Relaxed point defects in In7AlP8 (F-43m)

Each is one defect in a periodic cell, named by the atoms that it adds and removes. Nearby atoms may have rearranged, and its site needn't be the most stable one. Unless it was free, the lattice is the bulk crystal's, which may come from another functional.

One P vacancy (Al4In28P31, charge +3), relaxed in r2SCAN+rVV10:
63
Lattice="0 11.663 0 -11.663 0 0 0 0 11.663" pbc="T T T"
In -8.74 2.937 0.022
In -5.854 5.815 0.014
Al -0.02 5.799 0.005
Al -5.867 11.648 0.006
In -11.388 0.277 0.265
In -3.193 8.485 0.281
P -7.23 1.394 1.39
P -10.273 4.444 1.396
P -1.373 7.216 1.416
P -4.452 10.303 1.426
P -1.503 1.472 1.475
P -4.381 4.373 1.457
P -7.293 7.287 1.461
P -10.193 10.159 1.473
In -8.737 0.026 2.93
In -11.641 2.932 2.931
In -5.847 2.919 2.911
In -8.739 5.82 2.923
In -2.946 5.817 2.943
In -5.851 8.724 2.947
In -0.013 8.748 2.951
In -2.905 11.653 2.962
P -10.28 1.387 4.444
P -4.382 1.46 4.37
P -7.222 4.438 4.435
P -1.46 4.373 4.371
P -10.206 7.286 4.373
P -7.297 10.211 4.373
P -1.39 10.269 4.445
P -4.451 7.215 4.453
In -5.845 0.01 5.81
In -8.742 2.922 5.803
In -2.945 2.946 5.814
In -11.655 5.818 5.809
Al -5.847 5.823 5.84
In -8.735 8.738 5.818
In -2.915 8.748 5.781
Al -0.01 11.658 5.812
P -1.364 1.423 7.211
P -4.44 4.445 7.234
P -7.23 7.231 7.227
P -10.247 10.314 7.222
P -7.283 1.468 7.276
P -10.196 4.381 7.274
P -1.498 7.276 7.276
P -4.388 10.164 7.274
In -3.184 0.288 8.483
In -11.378 8.484 8.484
In -8.689 0.002 8.747
In -5.845 2.937 8.736
In -0.003 2.966 8.733
In -8.731 5.824 8.734
In -5.875 8.751 8.746
In -2.905 5.789 8.754
P -10.189 1.479 10.149
P -7.297 4.373 10.207
P -4.393 7.27 10.165
P -4.46 1.404 10.314
P -1.391 4.436 10.269
P -10.263 7.207 10.314
P -7.222 10.268 10.269
In -2.916 2.955 11.648
In -8.71 8.748 11.647

One P vacancy (Al4In28P31, charge -3), relaxed in r2SCAN+rVV10:
63
Lattice="0 11.663 0 -11.663 0 0 0 0 11.663" pbc="T T T"
In -2.936 2.885 0.038
Al -0.017 5.792 0.043
In -5.808 5.858 0
In -8.779 8.731 0.038
Al -5.875 11.652 0.044
P -1.386 1.314 1.291
P -1.436 7.258 1.315
P -4.406 10.237 1.317
P -10.355 10.275 1.292
P -7.276 1.393 1.425
P -10.275 4.397 1.429
P -4.367 4.4 1.504
P -7.265 7.301 1.504
In -0.015 8.755 2.828
In -2.902 11.655 2.83
In -0.043 2.825 2.871
In -5.839 2.903 2.915
In -8.754 5.828 2.922
In -2.875 5.906 2.916
In -5.759 8.797 2.912
In -8.846 11.625 2.869
P -4.347 1.449 4.355
P -7.223 4.438 4.444
P -1.439 4.391 4.373
P -10.218 7.318 4.354
P -7.278 10.231 4.371
P -1.403 10.264 4.424
P -10.317 1.351 4.46
P -4.414 7.257 4.496
In -8.77 2.897 5.795
In -2.882 2.907 5.831
Al -5.825 5.841 5.843
In -8.767 8.793 5.828
In -0.017 5.911 5.876
In -2.879 8.786 5.923
Al -0.038 11.631 5.892
In -5.756 11.652 5.874
P -4.423 4.442 7.218
P -7.228 7.244 7.213
P -1.458 1.356 7.267
P -7.283 1.46 7.27
P -10.208 4.382 7.267
P -10.308 10.216 7.27
P -1.381 7.406 7.448
P -4.261 10.284 7.444
In -8.772 0.003 8.729
In -5.837 2.932 8.745
In -0.002 2.885 8.718
In -8.737 5.831 8.742
In -2.909 5.853 8.76
In -5.812 8.751 8.753
In -0.029 8.95 9.2
In -2.719 11.631 9.205
P -10.239 1.429 10.21
P -7.288 4.383 10.223
P -4.36 7.307 10.229
P -4.552 1.435 10.331
P -1.406 4.406 10.274
P -10.232 7.116 10.331
P -7.254 10.257 10.275
In -0.353 11.309 10.92
In -2.655 9.014 11.269
In -8.776 2.9 11.641

One P vacancy (Al4In28P31, charge +1), relaxed in r2SCAN+rVV10:
63
Lattice="0 11.663 0 -11.663 0 0 0 0 11.663" pbc="T T T"
In -8.789 2.885 0.012
In -2.907 2.918 0.011
In -5.86 5.807 0.007
In -8.748 8.759 0.012
In -3.127 8.551 0.218
P -1.418 1.373 1.346
P -10.297 10.245 1.344
P -7.219 1.397 1.387
P -10.268 4.449 1.391
P -1.365 7.223 1.414
P -4.445 10.313 1.42
P -4.369 4.379 1.463
P -7.286 7.298 1.466
In -8.794 0.021 2.859
In -2.862 0.032 2.918
In -11.645 2.874 2.862
In -5.837 2.918 2.915
In -8.739 5.828 2.923
In -5.84 8.747 2.95
In -11.634 8.789 2.911
In -2.923 5.826 2.95
P -10.277 1.39 4.435
P -4.362 1.46 4.367
P -7.216 4.446 4.436
P -1.437 4.358 4.376
P -10.204 7.303 4.37
P -7.311 10.234 4.373
P -1.384 10.274 4.44
P -4.436 7.232 4.461
In -5.797 0.009 5.848
Al 0 0.005 5.833
In -8.742 2.924 5.805
In -2.923 2.918 5.849
Al -5.834 5.833 5.842
In -8.757 8.755 5.849
In -2.906 8.759 5.826
In -11.658 5.869 5.85
P -1.368 1.397 7.239
P -4.424 4.454 7.233
P -7.217 7.244 7.227
P -10.268 10.309 7.244
P -7.273 1.474 7.279
P -10.192 4.391 7.278
P -1.439 7.371 7.354
P -4.295 10.226 7.352
In -11.63 2.928 8.74
In -5.799 2.913 8.74
In -2.876 5.822 8.741
In -8.756 5.873 8.738
In -5.842 8.783 8.732
In -8.729 0.039 8.751
In -0.013 8.895 8.845
In -2.774 11.652 8.848
P -10.261 1.407 10.214
P -7.32 4.353 10.201
P -4.396 7.271 10.17
P -4.407 1.369 10.29
P -1.39 4.431 10.267
P -10.301 7.261 10.292
P -7.231 10.269 10.265
In -0.241 11.426 11.313
Al -5.852 11.659 11.647
Al -0.008 5.818 11.651

One P vacancy (Al4In28P31, charge -1), loosely relaxed in r2SCAN+rVV10:
63
Lattice="0 11.663 0 -11.663 0 0 0 0 11.663" pbc="T T T"
In -2.616 9.057 0.119
P -7.215 1.397 1.342
P -10.269 4.457 1.348
P -1.482 1.417 1.441
P -4.376 4.361 1.418
P -1.377 7.199 1.448
P -7.304 7.291 1.422
P -10.25 10.179 1.438
P -4.469 10.297 1.452
In -8.755 0.014 2.853
In -11.652 2.915 2.856
In -5.85 2.923 2.884
In -8.734 5.816 2.895
In -2.926 5.818 2.904
In -5.846 8.744 2.905
In -2.959 0.04 2.962
In -11.626 8.696 2.956
P -10.246 1.42 4.391
P -4.417 1.502 4.421
P -7.225 4.436 4.438
P -1.453 4.37 4.37
P -10.164 7.249 4.423
P -4.479 7.188 4.422
P -7.3 10.217 4.368
P -1.392 10.27 4.418
Al -11.639 0.029 5.772
In -8.743 2.924 5.835
In -2.941 8.724 5.77
In -5.85 0.013 5.87
In -2.923 2.955 5.863
In -11.655 5.818 5.873
Al -5.845 5.822 5.859
In -8.721 8.756 5.863
P -1.357 1.416 7.162
P -10.249 10.319 7.169
P -7.315 1.464 7.342
P -10.203 4.35 7.341
P -4.429 4.475 7.277
P -7.198 7.24 7.268
P -1.456 7.342 7.285
P -4.327 10.208 7.281
In -0.276 9.144 8.71
In -2.524 11.387 8.71
In -8.813 0.018 8.802
In -11.65 2.843 8.792
In -5.764 2.867 8.777
In -8.802 5.908 8.773
In -2.894 5.898 8.784
In -5.769 8.764 8.775
P -4.283 1.23 10.198
P -7.296 4.377 10.209
P -10.439 7.384 10.199
P -10.426 1.241 10.344
P -1.391 4.436 10.263
P -4.197 7.47 10.301
P -7.226 10.269 10.263
In -8.829 2.846 11.62
In -2.918 2.878 11.622
In -5.762 5.906 11.619
Al -0.024 5.873 11.647
In -8.787 8.745 11.623
In -0.486 11.18 11.644
Al -5.793 11.644 11.644

One P vacancy (Al4In28P31, charge +2, atomic moments summing to 0.4 μB), relaxed in r2SCAN+rVV10:
63
Lattice="0 11.663 0 -11.663 0 0 0 0 11.663" pbc="T T T"
In -11.611 0.056 0.027
In -8.758 2.918 0.018
In -5.849 5.821 0.013
In -3.113 8.56 0.204
P -7.228 1.394 1.387
P -1.479 1.449 1.439
P -10.272 4.445 1.392
P -1.369 7.222 1.41
P -10.221 10.184 1.437
P -4.441 10.305 1.414
P -4.377 4.378 1.459
P -7.289 7.292 1.464
In -8.756 0.025 2.904
In -2.896 0.007 2.944
In -11.642 2.914 2.908
In -5.842 2.916 2.91
In -8.739 5.821 2.921
In -2.935 5.826 2.939
In -5.839 8.735 2.94
In -11.66 8.756 2.938
P -10.278 1.388 4.438
P -4.375 1.462 4.371
P -7.221 4.437 4.432
P -1.449 4.375 4.378
P -10.202 7.29 4.373
P -7.296 10.221 4.377
P -1.391 10.268 4.44
P -4.449 7.219 4.453
In -5.82 0.016 5.834
Al -0.005 0 5.818
In -8.746 2.923 5.806
In -2.934 2.928 5.832
In -11.653 5.848 5.836
Al -5.844 5.822 5.838
In -8.746 8.743 5.833
In -2.919 8.748 5.798
P -1.364 1.407 7.221
P -4.435 4.444 7.23
P -7.226 7.232 7.225
P -10.258 10.312 7.226
P -7.28 1.474 7.278
P -10.195 4.387 7.278
P -1.482 7.309 7.305
P -4.36 10.183 7.301
In -8.71 0.013 8.74
In -2.987 0.113 8.664
In -11.654 2.946 8.731
In -5.822 2.922 8.738
In -8.748 5.85 8.736
In -2.901 5.8 8.746
In -11.549 8.682 8.663
In -5.865 8.758 8.74
P -10.21 1.457 10.168
P -7.301 4.371 10.202
P -4.387 7.277 10.168
P -4.44 1.385 10.302
P -1.392 4.43 10.266
P -10.282 7.228 10.304
P -7.231 10.27 10.267
In -2.921 2.94 11.655
Al -0.015 5.807 11.661
In -8.726 8.747 11.657
Al -5.859 11.653 11.661

One P vacancy (Al4In28P31, charge -2, atomic moments summing to 0.5 μB), relaxed in r2SCAN+rVV10:
63
Lattice="0 11.663 0 -11.663 0 0 0 0 11.663" pbc="T T T"
In -2.922 2.902 0.031
In -5.821 5.847 0.003
Al -0.031 5.81 0.044
In -8.762 8.743 0.031
Al -5.856 11.637 0.044
P -1.402 1.315 1.295
P -1.447 7.254 1.332
P -4.416 10.228 1.341
P -10.351 10.258 1.297
P -7.256 1.394 1.412
P -10.274 4.416 1.417
P -4.373 4.386 1.495
P -7.28 7.293 1.499
In -0.025 8.746 2.838
In -2.909 11.643 2.842
In -0.024 2.833 2.859
In -5.837 2.901 2.922
In -8.757 5.829 2.931
In -2.889 5.885 2.918
In -5.78 8.779 2.919
In -8.835 11.644 2.856
P -4.344 1.444 4.359
P -7.224 4.438 4.445
P -1.442 4.373 4.373
P -10.222 7.322 4.36
P -7.296 10.229 4.37
P -1.399 10.265 4.424
P -10.308 1.36 4.451
P -4.425 7.241 4.488
In -8.763 2.904 5.804
In -2.892 2.904 5.842
Al -5.831 5.834 5.848
In -8.767 8.785 5.84
In -0.015 5.901 5.867
In -2.89 8.774 5.89
Al -0.029 11.64 5.874
In -5.767 11.652 5.864
P -4.423 4.441 7.225
P -7.228 7.244 7.22
P -1.428 1.361 7.268
P -7.276 1.46 7.273
P -10.208 4.389 7.272
P -10.3 10.248 7.268
P -1.405 7.402 7.431
P -4.268 10.257 7.425
In -8.758 0.017 8.74
In -11.653 2.899 8.731
In -5.815 2.914 8.748
In -8.754 5.855 8.745
In -2.921 5.855 8.768
In -5.812 8.74 8.762
In -0.062 8.972 9.098
In -2.702 11.593 9.102
P -10.226 1.442 10.218
P -7.295 4.377 10.211
P -4.371 7.296 10.241
P -4.484 1.395 10.327
P -1.401 4.419 10.271
P -10.273 7.183 10.328
P -7.243 10.263 10.271
In -0.303 11.356 11.042
In -2.691 8.99 11.325
In -8.767 2.91 11.654

One Al vacancy (Al3In28P32, charge -3), loosely relaxed in r2SCAN+rVV10:
63
Lattice="0 11.663 0 -11.663 0 0 0 0 11.663" pbc="T T T"
In -5.829 5.833 -0.001
Al -0.011 5.827 0.01
In -2.927 8.738 0.004
Al -5.833 11.649 0.009
P -7.232 1.384 1.375
P -10.273 4.435 1.381
P -1.407 7.212 1.403
P -4.447 10.256 1.404
P -1.457 1.453 1.458
P -4.367 4.37 1.467
P -7.287 7.295 1.47
P -10.211 10.2 1.456
In -8.743 0.005 2.919
In -11.655 2.922 2.922
In -5.9 2.944 2.934
In -8.704 5.76 2.944
In -0.004 8.73 2.921
In -2.92 11.655 2.925
In -2.994 5.914 2.993
In -5.745 8.67 2.993
P -10.283 1.378 4.447
P -4.37 1.469 4.369
P -1.471 4.372 4.367
P -10.19 7.287 4.371
P -7.292 10.193 4.365
P -1.402 10.255 4.446
P -7.144 4.506 4.454
P -4.586 7.075 4.588
In -8.685 2.974 5.725
In -2.991 8.669 5.745
In -0.001 5.832 5.828
Al -0.01 11.65 5.833
In -5.828 11.662 5.825
In -2.947 2.954 5.899
In -8.715 8.724 5.899
P -7.153 7.205 7.143
P -1.382 1.386 7.225
P -4.455 4.516 7.152
P -10.274 10.285 7.231
P -7.275 1.49 7.278
P -10.17 4.383 7.275
P -1.469 7.294 7.289
P -4.368 10.191 7.286
In -8.719 0.018 8.727
In -2.923 0.004 8.739
In -11.643 2.931 8.718
In -5.725 2.977 8.686
In -2.937 5.76 8.714
In -8.688 5.938 8.684
In -11.656 8.74 8.74
In -5.899 8.714 8.704
P -10.201 1.459 10.2
P -7.279 4.386 10.169
P -4.372 7.288 10.19
P -1.46 10.203 10.208
P -4.448 1.378 10.282
P -1.375 4.428 10.274
P -10.283 7.214 10.283
P -7.225 10.278 10.272
In -8.728 2.94 11.642
In -11.658 0.003 11.656
In -2.921 2.92 11.654
In -8.739 8.739 11.655

One Al vacancy (Al3In28P32, charge -2, atomic moments summing to 0.5 μB), relaxed in r2SCAN+rVV10:
63
Lattice="0 11.663 0 -11.663 0 0 0 0 11.663" pbc="T T T"
Al -0.009 5.841 0.017
Al -5.818 11.65 0.015
P -7.221 1.398 1.391
P -10.262 4.436 1.39
P -1.403 7.223 1.401
P -4.438 10.257 1.4
P -1.455 1.457 1.459
P -4.348 4.392 1.456
P -7.266 7.312 1.457
P -10.202 10.204 1.457
In -8.731 0.002 2.926
In -11.659 2.931 2.928
In -5.811 2.933 2.921
In -8.727 5.849 2.921
In -0.009 8.745 2.921
In -2.916 11.651 2.922
In -2.977 5.929 2.991
In -5.731 8.685 2.991
P -10.289 1.372 4.44
P -4.353 1.464 4.389
P -7.253 4.409 4.393
P -1.479 4.373 4.369
P -10.197 7.308 4.387
P -7.289 10.183 4.368
P -1.403 10.258 4.447
P -4.577 7.084 4.561
In -2.988 8.67 5.741
In -8.734 2.926 5.802
In -0.004 5.827 5.824
Al -0.015 11.648 5.84
In -5.834 11.656 5.824
In -2.929 2.949 5.915
In -8.713 8.733 5.914
P -4.476 4.479 7.148
P -1.373 1.385 7.234
P -7.187 7.187 7.15
P -10.278 10.286 7.232
P -7.265 1.48 7.294
P -10.182 4.393 7.293
P -1.474 7.287 7.281
P -4.372 10.185 7.279
In -8.727 0.012 8.731
In -2.922 0.004 8.734
In -11.648 2.934 8.734
In -5.722 2.962 8.699
In -2.948 5.762 8.69
In -8.701 5.936 8.7
In -11.658 8.739 8.735
In -5.895 8.711 8.689
P -10.194 1.465 10.209
P -7.275 4.385 10.157
P -4.38 7.279 10.166
P -1.464 10.198 10.204
P -4.441 1.373 10.287
P -1.378 4.444 10.271
P -10.289 7.219 10.286
P -7.219 10.283 10.269
In -8.711 2.947 11.643
In -2.912 2.923 11.647
In -5.83 5.83 11.648
In -8.736 8.745 11.646
In -11.658 0.001 11.656
In -2.931 8.729 11.657

One In vacancy (Al4In27P32, charge -3), loosely relaxed in r2SCAN+rVV10:
63
Lattice="0 11.663 0 -11.663 0 0 0 0 11.663" pbc="T T T"
Al -0.002 5.831 0.008
Al -5.832 11.658 0.007
In -2.831 2.843 0.073
In -8.819 8.831 0.077
P -1.249 1.308 1.252
P -10.354 10.414 1.254
P -7.238 1.392 1.39
P -10.268 4.421 1.39
P -7.286 7.301 1.449
P -1.373 7.268 1.381
P -4.395 10.284 1.378
P -4.36 4.372 1.453
In -2.807 0.109 2.807
In -0.071 2.843 2.835
In -11.552 8.858 2.81
In -8.819 11.592 2.835
In -5.834 2.906 2.902
In -8.755 5.83 2.898
In -2.887 5.863 2.891
In -5.8 8.775 2.891
P -10.282 1.38 4.423
P -4.36 1.446 4.365
P -7.231 4.434 4.441
P -1.446 4.374 4.364
P -4.438 7.223 4.442
P -10.216 7.3 4.363
P -7.288 10.215 4.364
P -1.378 10.287 4.398
In -5.838 0.013 5.841
In -8.766 2.893 5.828
In -2.892 2.904 5.836
In -11.649 5.825 5.841
Al -5.835 5.826 5.84
In -8.755 8.764 5.835
In -2.887 8.774 5.804
Al -0.004 11.657 5.835
P -1.383 1.391 7.245
P -4.434 4.43 7.231
P -7.23 7.225 7.235
P -10.269 10.274 7.24
P -7.322 1.437 7.328
P -10.224 4.338 7.326
P -1.447 7.301 7.293
P -4.361 10.214 7.291
In -5.822 2.895 8.771
In -8.768 5.836 8.771
In -2.896 5.829 8.76
In -5.834 8.767 8.759
In -0.069 8.831 8.823
In -2.831 11.59 8.821
In -8.871 0.08 8.872
In -11.58 2.794 8.875
P -7.322 4.338 10.228
P -4.363 7.301 10.219
P -4.418 1.378 10.286
P -1.385 4.425 10.274
P -10.281 7.243 10.286
P -7.241 10.276 10.274
P -1.25 10.411 10.358
P -10.478 1.183 10.483
In -8.869 2.792 11.584
In -2.806 8.854 11.555
In -5.836 5.822 11.654

One In vacancy (Al4In27P32, charge -2, atomic moments summing to 0.5 μB), loosely relaxed in r2SCAN+rVV10:
63
Lattice="0 11.663 0 -11.663 0 0 0 0 11.663" pbc="T T T"
In -5.835 5.823 -0.001
Al -0.013 5.827 0.001
Al -5.835 11.649 0.002
In -2.849 2.863 0.075
In -8.797 8.815 0.079
P -1.293 1.292 1.233
P -10.369 10.373 1.233
P -7.243 1.385 1.376
P -10.277 4.418 1.373
P -1.371 7.248 1.405
P -4.416 10.282 1.399
P -4.368 4.375 1.466
P -7.284 7.291 1.462
In -2.828 0.101 2.819
In -0.052 2.832 2.814
In -11.557 8.844 2.823
In -8.828 11.605 2.816
In -5.846 2.906 2.902
In -8.757 5.816 2.898
In -2.897 5.856 2.91
In -5.808 8.761 2.91
P -10.292 1.37 4.413
P -4.366 1.452 4.367
P -7.228 4.437 4.443
P -1.436 4.366 4.356
P -10.212 7.295 4.364
P -7.296 10.221 4.359
P -1.382 10.287 4.393
P -4.428 7.233 4.462
In -5.833 0.018 5.846
In -8.766 2.894 5.813
In -2.895 2.914 5.829
In -11.642 5.829 5.846
Al -5.83 5.83 5.844
In -8.744 8.757 5.829
In -2.877 8.786 5.814
Al -0.01 11.65 5.829
P -1.365 1.414 7.232
P -4.422 4.441 7.232
P -7.217 7.234 7.238
P -10.248 10.288 7.228
P -7.32 1.446 7.318
P -10.215 4.34 7.317
P -1.438 7.321 7.317
P -4.341 10.224 7.317
In -2.85 0.039 8.807
In -5.827 2.913 8.755
In -8.751 5.832 8.757
In -2.888 5.83 8.767
In -11.624 8.812 8.81
In -5.834 8.776 8.769
In -8.855 0.094 8.867
In -11.566 2.812 8.872
P -7.32 4.34 10.225
P -4.357 7.306 10.218
P -4.441 1.404 10.291
P -1.389 4.42 10.272
P -10.257 7.223 10.292
P -7.245 10.279 10.271
P -1.318 10.348 10.321
P -10.49 1.171 10.465
In -8.868 2.79 11.575
In -2.845 8.812 11.645

One interstitial P atom (Al4In28P33, charge +1), loosely relaxed in r2SCAN+rVV10:
65
Lattice="0 11.663 0 -11.663 0 0 0 0 11.663" pbc="T T T"
In -8.813 2.851 0.033
In -3.042 8.622 0.126
P -7.236 1.388 1.4
P -1.448 1.491 1.437
P -10.269 4.426 1.401
P -1.298 7.232 1.378
P -10.166 10.203 1.437
P -4.426 10.362 1.386
P -4.444 4.451 1.528
P -7.202 7.212 1.531
P -5.108 6.546 2.279
In -8.781 0.04 2.919
In -2.872 0.044 2.916
In -11.614 2.878 2.922
In -5.868 2.892 2.938
In -8.757 5.79 2.943
In -2.576 5.752 2.949
In -11.612 8.774 2.914
In -5.892 9.074 2.966
P -4.387 1.441 4.374
P -4.53 7.126 4.391
P -10.212 7.271 4.378
P -1.379 10.273 4.408
P -10.294 1.363 4.471
P -1.385 4.252 4.488
P -7.257 4.398 4.461
P -7.404 10.275 4.486
In -8.768 2.886 5.84
In -2.907 8.746 5.762
In -5.831 0.023 5.867
In -2.964 2.858 5.89
In -11.635 5.826 5.867
Al -5.885 5.774 5.866
In -8.809 8.71 5.891
Al -0.023 11.637 5.859
P -4.444 4.426 7.241
P -7.238 7.216 7.232
P -7.312 1.437 7.308
P -1.416 1.352 7.26
P -10.219 4.343 7.304
P -1.459 7.306 7.26
P -4.352 10.193 7.255
P -10.309 10.25 7.267
In -5.822 2.876 8.722
In -8.783 5.839 8.716
In -2.884 5.824 8.711
In -5.835 8.767 8.703
In -0.019 2.883 8.754
In -0.038 8.748 8.797
In -8.765 11.639 8.764
In -2.917 11.623 8.793
P -7.411 4.25 10.126
P -4.39 7.269 10.142
P -10.256 1.401 10.221
P -4.43 1.415 10.281
P -1.376 4.457 10.254
P -10.241 7.229 10.277
P -1.558 10.108 10.292
P -7.194 10.277 10.256
In -5.917 5.741 11.378
Al -5.84 0.037 11.646
In -2.906 2.961 11.646
Al -11.619 5.819 11.641
In -8.691 8.747 11.648
In -0.054 11.599 11.658

One interstitial P atom (Al4In28P33, charge +3), relaxed in r2SCAN+rVV10:
65
Lattice="0 11.663 0 -11.663 0 0 0 0 11.663" pbc="T T T"
P -7.263 1.349 1.351
P -1.452 1.463 1.449
P -10.309 4.408 1.36
P -1.352 7.263 1.352
P -10.194 10.197 1.446
P -4.396 10.312 1.361
P -4.475 4.451 1.565
P -7.206 7.184 1.561
In -8.766 -0.001 2.907
In -2.878 0.002 2.91
In -5.823 2.678 2.903
In -11.653 2.895 2.91
In -8.963 5.839 2.913
P -5.828 5.81 2.926
In -2.704 5.841 2.912
In -11.66 8.772 2.904
In -5.815 8.943 2.91
P -10.291 1.365 4.416
P -4.329 1.413 4.415
P -1.418 4.334 4.406
P -7.141 4.509 4.357
P -4.517 7.137 4.376
P -10.247 7.332 4.414
P -7.324 10.236 4.401
P -1.384 10.273 4.419
In -0.001 5.83 5.843
In -5.825 11.648 5.84
Al -0.01 11.653 5.848
In -8.831 2.821 5.881
In -2.912 2.921 5.856
In -8.747 8.758 5.857
In -2.849 8.8 5.874
Al -5.833 5.827 5.977
P -1.391 1.398 7.221
P -7.234 7.247 7.248
P -10.262 10.278 7.225
P -7.26 1.453 7.282
P -10.2 4.39 7.283
P -4.413 4.43 7.254
P -1.445 7.284 7.293
P -4.37 10.205 7.29
In -2.895 0.019 8.745
In -5.815 2.911 8.736
In -0.002 2.9 8.74
In -8.748 5.845 8.735
In -2.895 5.833 8.746
In -11.636 8.766 8.747
In -5.828 8.758 8.741
In -8.75 11.659 8.747
P -10.197 1.462 10.199
P -7.321 4.339 10.166
P -4.333 7.326 10.181
P -1.446 10.213 10.194
P -4.456 1.394 10.266
P -1.398 4.445 10.264
P -10.265 7.203 10.267
P -7.207 10.259 10.264
In -5.829 5.831 11.464
In -11.651 0.003 11.636
In -2.887 2.874 11.61
Al -0.006 5.826 11.641
In -8.773 8.762 11.613
Al -5.832 11.653 11.643
In -8.756 2.916 11.661
In -2.894 8.774 11.657

One interstitial P atom (Al4In28P33, charge -1), loosely relaxed in r2SCAN+rVV10:
65
Lattice="0 11.663 0 -11.663 0 0 0 0 11.663" pbc="T T T"
In -8.738 2.932 0.001
In -8.746 8.718 0.002
In -2.889 8.769 0.01
In -11.63 11.651 0.002
P -7.224 1.319 1.308
P -10.364 4.441 1.284
P -1.445 1.445 1.447
P -4.318 4.402 1.44
P -1.374 7.241 1.37
P -4.432 10.266 1.388
P -7.251 7.277 1.465
P -10.195 10.185 1.47
In -5.697 2.779 2.757
In -8.81 5.824 2.803
In -8.742 0.023 2.922
In -11.612 2.893 2.901
In -2.849 5.847 2.912
In -5.792 8.734 2.94
In -0.019 8.751 2.932
In -2.897 11.653 2.906
P -7.744 3.704 3.724
P -10.204 7.293 4.342
P -4.319 1.455 4.385
P -1.406 4.371 4.357
P -4.332 7.261 4.441
P -7.27 10.205 4.367
P -1.427 10.253 4.428
P -10.377 1.275 4.455
P -7.614 5.279 5.312
In -2.849 2.929 5.834
In -11.618 5.83 5.827
In -8.691 8.701 5.827
Al -0.056 11.59 5.837
In -5.806 11.661 5.816
In -8.842 2.81 5.854
In -2.871 8.762 5.858
Al -5.631 6.013 5.996
P -1.384 1.374 7.232
P -10.25 10.252 7.198
P -7.259 1.462 7.275
P -10.25 4.33 7.324
P -4.339 4.445 7.252
P -1.407 7.297 7.295
P -7.15 7.362 7.349
P -4.348 10.219 7.301
In -8.742 0 8.719
In -5.803 2.947 8.722
In -8.701 5.834 8.675
In -2.903 0.022 8.759
In -0.035 2.904 8.774
In -2.866 5.845 8.755
In -11.603 8.75 8.756
In -5.807 8.84 8.84
P -10.196 1.454 10.198
P -7.273 4.381 10.19
P -4.336 7.31 10.214
P -1.43 10.21 10.196
P -4.446 1.389 10.268
P -1.423 4.429 10.263
P -10.252 7.192 10.26
P -7.255 10.287 10.291
In -2.905 2.901 11.649
In -5.805 5.837 11.64
Al -0.052 5.828 11.603
Al -5.834 11.625 11.634

One interstitial P atom (Al4In28P33, charge -3), loosely relaxed in r2SCAN+rVV10:
65
Lattice="0 11.663 0 -11.663 0 0 0 0 11.663" pbc="T T T"
In -0.009 0.001 0.007
In -5.83 5.824 0.007
Al -0.094 5.739 0.087
Al -5.703 0.128 0.197
P -7.245 1.432 1.449
P -10.264 4.418 1.414
P -1.418 7.23 1.409
P -7.31 7.31 1.424
P -10.184 10.18 1.419
P -1.467 1.464 1.467
P -4.368 4.362 1.465
P -4.399 10.256 1.457
In -11.647 2.928 2.902
In -5.849 2.901 2.915
In -2.903 5.844 2.9
In -8.738 5.856 2.927
In -11.634 8.745 2.917
In -5.854 8.732 2.936
In -8.764 11.639 2.931
In -2.917 11.643 2.924
P -10.306 1.418 4.407
P -4.38 1.448 4.376
P -7.238 4.37 4.395
P -1.47 4.362 4.366
P -4.409 7.187 4.407
P -10.184 7.309 4.426
P -7.33 10.167 4.423
P -1.452 10.247 4.395
Al -0.2 0.124 5.702
Al -5.706 5.631 5.698
In -2.93 2.91 5.846
In -0.009 5.821 5.829
In -5.844 11.653 5.84
In -8.763 2.893 5.851
In -2.936 8.73 5.851
In -8.761 8.752 6.045
P -6.993 6.963 6.971
P -10.53 10.517 6.994
P -1.461 1.43 7.234
P -4.399 4.379 7.24
P -7.329 1.406 7.328
P -10.184 4.405 7.308
P -1.423 7.31 7.309
P -4.427 10.164 7.325
P -8.644 8.846 8.645
In -11.638 2.899 8.733
In -2.922 5.857 8.741
In -8.708 6.035 8.703
In -6.047 8.732 8.739
In -11.464 8.787 8.708
In -5.854 2.896 8.76
In -8.741 11.446 8.762
In -2.94 11.639 8.76
P -10.184 1.404 10.182
P -7.311 4.409 10.181
P -4.427 7.309 10.181
P -1.427 10.185 10.183
P -4.41 1.423 10.303
P -1.414 4.411 10.258
P -10.43 7.065 10.426
P -6.974 10.502 10.527
In -8.705 8.785 11.456
In -8.746 2.913 11.632
In -2.902 2.928 11.646
In -2.929 8.756 11.634

One interstitial P atom (Al4In28P33, charge +2, atomic moments summing to 0.5 μB), loosely relaxed in r2SCAN+rVV10:
65
Lattice="0 11.663 0 -11.663 0 0 0 0 11.663" pbc="T T T"
In -8.782 2.885 0.023
In -2.927 8.738 0.015
P -7.241 1.374 1.386
P -10.284 4.423 1.39
P -1.344 7.257 1.361
P -4.4 10.321 1.365
P -1.451 1.471 1.456
P -4.43 4.424 1.515
P -7.232 7.226 1.518
P -10.185 10.202 1.455
P -5.503 6.158 2.613
In -8.771 0.029 2.924
In -2.887 0.021 2.922
In -5.879 2.829 2.949
In -11.628 2.887 2.925
In -2.653 5.812 2.932
In -11.636 8.759 2.914
In -5.842 9.006 2.932
In -8.821 5.778 2.96
P -4.37 1.434 4.386
P -1.412 4.299 4.441
P -4.49 7.166 4.417
P -10.224 7.286 4.389
P -7.358 10.247 4.439
P -1.371 10.28 4.411
P -10.287 1.37 4.458
P -7.255 4.397 4.457
In -8.774 2.882 5.849
In -2.849 8.807 5.844
In -5.838 0.016 5.853
In -2.943 2.888 5.867
In -11.642 5.817 5.856
Al -5.883 5.773 5.89
In -8.777 8.724 5.867
Al -0.007 11.649 5.852
P -1.404 1.377 7.233
P -4.442 4.423 7.241
P -7.239 7.216 7.234
P -10.279 10.259 7.24
P -7.302 1.437 7.305
P -10.219 4.352 7.305
P -1.452 7.285 7.277
P -4.371 10.204 7.275
In -5.829 2.886 8.728
In -0.014 2.888 8.749
In -8.771 5.831 8.727
In -2.899 5.817 8.72
In -5.839 8.75 8.711
In -2.912 0.001 8.758
In -11.659 8.748 8.759
In -8.759 11.644 8.759
P -10.222 1.436 10.212
P -7.359 4.3 10.158
P -4.347 7.311 10.16
P -1.475 10.186 10.217
P -4.448 1.398 10.279
P -1.388 4.453 10.256
P -10.261 7.209 10.278
P -7.198 10.264 10.255
In -5.854 5.8 11.411
In -2.871 2.893 11.606
In -8.763 8.785 11.603
Al -5.843 0.009 11.653
Al -11.65 5.815 11.654
In -0.011 11.644 11.655
